Relaxed structures: P41212 SiO2(101) on Cmc21 Zn2PN3(100)

2 cells of SiO2(101) on 3 of Zn2PN3(100), with [010] along [001]; the film is strained by −0.7% and −3.6% in the plane and −0.9% along its normal. The learned potential PET-MAD placed the film on the substrate, for up to three pairs of terminations. DFT then relaxed up to 6 Å on each side of the interface, with the rest of the substrate held and the rest of the film rigid, and the same atoms of each slab alone.

The interface (72 N, 80 O, 24 P, 40 Si and 48 Zn atoms), relaxed in r2SCAN+rVV10:
264
Lattice="4.9199 0 0 0 16.3134 0 0 0 51.2" pbc="T T F"
N 1.987 1.644 6.817
N 4.447 3.795 6.818
N 1.987 7.082 6.817
N 4.447 9.233 6.818
N 1.987 12.519 6.817
N 4.447 14.67 6.818
Zn 0.092 1.952 6.904
Zn 2.554 3.486 6.906
Zn 0.092 7.389 6.904
Zn 2.554 8.924 6.906
Zn 0.092 12.827 6.904
Zn 2.554 14.362 6.906
N 4.109 0.652 8.187
P 2.394 0.882 8.168
P 4.854 4.558 8.168
N 1.65 4.788 8.188
N 4.109 6.09 8.187
P 2.394 6.32 8.168
P 4.854 9.996 8.168
N 1.65 10.226 8.188
N 4.109 11.527 8.187
P 2.394 11.757 8.168
P 4.854 15.434 8.168
N 1.65 15.664 8.188
N 1.997 1.648 9.546
N 4.457 3.79 9.545
N 1.997 7.086 9.546
N 4.457 9.228 9.545
N 1.997 12.524 9.546
N 4.457 14.666 9.545
Zn 0.005 1.855 9.769
Zn 2.465 3.583 9.769
Zn 0.005 7.292 9.769
Zn 2.465 9.021 9.769
Zn 0.005 12.73 9.769
Zn 2.465 14.459 9.769
Zn 2.457 0.866 11.318
Zn 4.915 4.571 11.319
Zn 2.457 6.304 11.318
Zn 4.915 10.009 11.319
Zn 2.457 11.742 11.318
Zn 4.915 15.446 11.319
N 4.45 1.066 11.523
N 1.99 4.371 11.523
N 4.45 6.504 11.523
N 1.99 9.809 11.523
N 4.45 11.942 11.523
N 1.99 15.247 11.523
P 4.857 1.851 12.866
N 1.639 2.075 12.866
N 4.099 3.363 12.866
P 2.397 3.587 12.866
P 4.857 7.289 12.866
N 1.639 7.513 12.866
N 4.099 8.8 12.866
P 2.397 9.025 12.866
P 4.857 12.727 12.866
N 1.639 12.951 12.866
N 4.099 14.238 12.866
P 2.397 14.462 12.866
N 4.45 1.066 14.21
N 1.99 4.371 14.21
N 4.45 6.504 14.21
N 1.99 9.809 14.21
N 4.45 11.942 14.21
N 1.99 15.247 14.21
Zn 2.459 0.865 14.4
Zn 4.919 4.572 14.4
Zn 2.459 6.303 14.4
Zn 4.919 10.01 14.4
Zn 2.459 11.741 14.4
Zn 4.919 15.448 14.4
Zn 4.919 1.853 15.987
Zn 2.459 3.584 15.987
Zn 4.919 7.291 15.987
Zn 2.459 9.022 15.987
Zn 4.919 12.729 15.987
Zn 2.459 14.46 15.987
N 1.99 1.652 16.177
N 4.45 3.785 16.177
N 1.99 7.09 16.177
N 4.45 9.223 16.177
N 1.99 12.528 16.177
N 4.45 14.661 16.177
N 4.099 0.644 17.521
P 2.397 0.868 17.521
P 4.857 4.57 17.521
N 1.639 4.794 17.521
N 4.099 6.081 17.521
P 2.397 6.306 17.521
P 4.857 10.008 17.521
N 1.639 10.232 17.521
N 4.099 11.519 17.521
P 2.397 11.744 17.521
P 4.857 15.445 17.521
N 1.639 15.67 17.521
N 4.433 9.211 18.846
N 2.003 1.673 18.874
N 4.447 3.803 18.898
N 1.99 7.072 18.874
N 1.987 12.53 18.858
N 4.45 14.656 18.86
Zn 0.011 1.868 19.04
Zn 0.007 7.301 18.984
Zn 2.451 9.004 19.047
Zn 0.003 12.73 19.035
Zn 2.464 14.445 19.026
Zn 2.454 3.611 19.181
Zn 2.489 0.85 20.641
Zn 4.885 9.978 20.619
Zn 2.445 11.716 20.631
Zn 0.005 15.453 20.632
Zn 4.905 4.553 20.718
Zn 2.43 6.292 20.682
N 4.436 6.504 20.688
N 4.491 1.108 20.805
N 1.949 9.798 20.786
N 4.438 11.897 20.762
N 1.999 15.226 20.774
N 1.971 4.378 21.149
P 4.75 7.269 22.076
N 1.528 7.525 22.144
N 4.028 8.787 22.145
P 4.838 12.651 22.137
N 1.619 12.891 22.128
N 4.079 14.154 22.092
P 2.382 14.406 22.13
P 4.866 1.783 22.239
P 2.321 9.054 22.175
N 1.669 2.009 22.294
N 4.143 3.332 22.338
P 2.455 3.495 22.433
N 4.161 6.362 23.242
N 4.379 11.795 23.409
N 1.976 15.183 23.438
N 4.42 0.909 23.463
N 1.957 9.813 23.526
Zn 2.54 0.661 23.604
Zn 4.919 15.319 23.588
Zn 0.182 4.777 23.7
Zn 0.021 9.945 23.656
Zn 2.401 6.549 23.796
Zn 2.462 11.777 23.79
N 2.076 4.13 23.956
O 0.994 6.473 25.012
O 4.801 14.545 25.284
Si 2.359 3.845 25.71
O 0.152 9.032 25.76
O 0.401 0.809 25.95
O 3.433 2.662 26.038
Si 0.774 7.544 26.155
Si 2.317 11.928 26.248
Si 0.566 15.53 26.314
O 0.946 3.383 26.367
O 2.877 5.169 26.537
O 2.19 15.49 26.461
O 3.233 10.628 26.617
Si 4.849 2.143 26.686
O 2.282 7.804 26.705
O 0.804 11.483 26.684
Si 4.753 10.213 26.876
O 2.862 13.095 27.233
O 4.698 6.904 27.277
Si 3.122 6.574 27.354
Si 3.108 14.677 27.504
O 4.643 15.171 27.678
O 4.821 1.685 28.255
O 0.015 9.55 28.346
O 2.581 6.643 28.87
O 2.456 15.068 28.931
Si 0.19 1.964 29.828
O 4.762 3.528 29.838
O 4.733 11.657 29.824
Si 0.2 10.101 29.854
O 1.739 1.776 30.31
O 1.739 9.933 30.31
O 0.512 5.95 30.424
Si 2.06 6.387 30.366
O 0.512 14.106 30.424
Si 2.06 14.544 30.366
O 2.973 5.136 30.813
O 2.973 13.293 30.813
O 4.2 1.152 30.929
Si 4.521 4.699 30.872
O 4.2 9.309 30.929
Si 4.521 12.856 30.872
Si 2.66 0.99 31.375
O 2.279 7.585 31.415
Si 2.66 9.147 31.375
O 2.279 15.742 31.415
O 4.901 4.162 32.35
O 4.901 12.319 32.35
O 2.445 1.565 32.866
O 2.445 9.722 32.866
Si 0.2 4.738 33.841
O 4.741 6.3 33.8
Si 0.2 12.894 33.841
O 4.741 14.456 33.8
Si 2.06 1.029 34.343
O 1.739 4.574 34.287
Si 2.06 9.185 34.343
O 1.739 12.731 34.287
O 0.512 0.591 34.401
O 0.512 8.748 34.401
Si 4.521 7.497 34.849
O 2.973 7.934 34.79
Si 4.521 15.654 34.849
O 2.973 16.091 34.79
O 4.2 3.951 34.906
O 4.2 12.107 34.906
O 2.279 2.227 35.392
Si 2.66 3.788 35.352
O 2.279 10.383 35.392
Si 2.66 11.945 35.352
O 4.901 6.96 36.327
O 4.901 15.117 36.327
O 2.445 4.363 36.843
O 2.445 12.52 36.843
O 4.741 0.941 37.776
Si 0.2 7.536 37.818
O 4.741 9.098 37.776
Si 0.2 15.692 37.818
Si 2.06 3.827 38.32
O 1.739 7.372 38.264
Si 2.06 11.983 38.32
O 1.739 15.529 38.264
O 0.512 3.389 38.378
O 0.512 11.546 38.378
Si 4.521 2.138 38.826
O 2.973 2.576 38.767
Si 4.521 10.295 38.826
O 2.973 10.732 38.767
O 4.2 6.749 38.882
O 4.2 14.905 38.882
Si 2.656 6.589 39.336
Si 2.656 14.746 39.336
O 2.285 5.02 39.391
O 2.285 13.177 39.391
O 0.06 1.619 40.262
O 0.06 9.775 40.262
O 2.444 7.12 40.858
O 2.444 15.277 40.858
Si 0.569 1.96 41.748
Si 0.569 10.117 41.748
O 2.135 1.729 41.88
O 0.258 3.604 41.931
O 2.135 9.886 41.88
O 0.258 11.761 41.931
Si 2.298 6.732 42.418
Si 2.298 14.889 42.418
Si 4.71 4.951 42.514
Si 4.71 13.108 42.514
O 3.208 5.359 42.643
O 3.208 13.516 42.643
O 0.788 6.138 42.711
O 0.788 14.295 42.711
O 4.583 1.152 42.765
O 4.583 9.309 42.765
Si 3.013 1.357 43.272
Si 3.013 9.514 43.272
O 2.6 7.882 43.45
O 2.6 16.039 43.45
O 2.818 2.415 44.371
O 2.818 10.571 44.371

The strained slab of P41212 SiO2(101) alone (80 O and 40 Si atoms), relaxed in r2SCAN+rVV10:
120
Lattice="4.9199 0 0 0 16.3134 0 0 0 33.6" pbc="T T F"
O 4.822 14.548 7.124
O 1.553 5.376 7.917
O 0.071 0.867 8.126
O 0.576 8.317 8.189
Si 0.356 15.521 8.223
O 3.361 2.958 8.464
O 4.334 10.792 8.475
Si 1.225 6.828 8.643
O 1.962 15.457 8.678
Si 2.209 4.061 8.817
Si 3.031 11.557 8.928
O 2.743 7.331 8.969
O 1.859 10.523 9.038
Si 4.661 2.105 9.073
Si 0.463 9.671 9.078
O 0.907 3.236 9.19
O 2.864 13.005 9.412
Si 2.949 14.724 9.666
O 4.481 15.131 9.666
O 0.178 6.478 9.867
O 2.929 4.9 10.026
Si 3.496 6.41 10.084
O 4.607 1.533 10.625
O 0.06 9.448 10.633
O 2.414 14.922 11.18
O 2.815 7.025 11.407
Si 0.163 1.925 12.124
O 4.785 3.507 12.147
O 4.705 11.617 12.097
Si 0.194 10.057 12.16
O 1.73 1.754 12.618
O 1.73 9.911 12.618
O 0.503 5.928 12.732
Si 2.051 6.365 12.675
O 0.503 14.084 12.732
Si 2.051 14.522 12.675
O 2.963 5.114 13.121
O 2.963 13.271 13.121
O 4.19 1.13 13.237
Si 4.511 4.677 13.18
O 4.19 9.287 13.237
Si 4.511 12.833 13.18
Si 2.651 0.968 13.683
O 2.269 7.563 13.723
Si 2.651 9.124 13.683
O 2.269 15.72 13.723
O 4.891 4.14 14.658
O 4.891 12.296 14.658
O 2.435 1.543 15.174
O 2.435 9.699 15.174
Si 0.191 4.715 16.149
O 4.731 6.277 16.108
Si 0.191 12.872 16.149
O 4.731 14.434 16.108
O 1.73 4.552 16.595
O 1.73 12.709 16.595
O 0.503 0.569 16.709
Si 2.051 1.006 16.651
O 0.503 8.726 16.709
Si 2.051 9.163 16.651
O 2.963 7.912 17.098
O 2.963 16.069 17.098
O 4.19 3.928 17.214
Si 4.511 7.475 17.157
O 4.19 12.085 17.214
Si 4.511 15.632 17.157
O 2.269 2.204 17.7
Si 2.651 3.766 17.66
O 2.269 10.361 17.7
Si 2.651 11.922 17.66
O 4.891 6.938 18.634
O 4.891 15.095 18.634
O 2.435 4.341 19.151
O 2.435 12.497 19.151
O 4.731 0.919 20.084
Si 0.191 7.513 20.126
O 4.731 9.075 20.084
Si 0.191 15.67 20.126
Si 2.051 3.804 20.628
O 1.73 7.35 20.572
Si 2.051 11.961 20.628
O 1.73 15.507 20.572
O 0.503 3.367 20.686
O 0.503 11.524 20.686
Si 4.511 2.116 21.134
O 2.963 2.554 21.075
Si 4.511 10.273 21.134
O 2.963 10.71 21.075
O 4.19 6.726 21.19
O 4.19 14.883 21.19
Si 2.646 6.567 21.644
Si 2.646 14.724 21.644
O 2.276 4.997 21.699
O 2.276 13.154 21.699
O 0.05 1.596 22.57
O 0.05 9.753 22.57
O 2.434 7.098 23.166
O 2.434 15.254 23.166
Si 0.559 1.938 24.055
Si 0.559 10.094 24.055
O 2.126 1.706 24.188
O 0.248 3.581 24.239
O 2.126 9.863 24.188
O 0.248 11.738 24.239
Si 2.289 6.71 24.726
Si 2.289 14.867 24.726
Si 4.7 4.929 24.822
Si 4.7 13.086 24.822
O 3.198 5.337 24.951
O 0.778 6.116 25.019
O 3.198 13.493 24.951
O 0.778 14.273 25.019
O 4.574 1.13 25.073
O 4.574 9.287 25.073
Si 3.004 1.335 25.58
Si 3.004 9.491 25.58
O 2.59 7.86 25.758
O 2.59 16.017 25.758
O 2.809 2.392 26.679
O 2.809 10.549 26.679
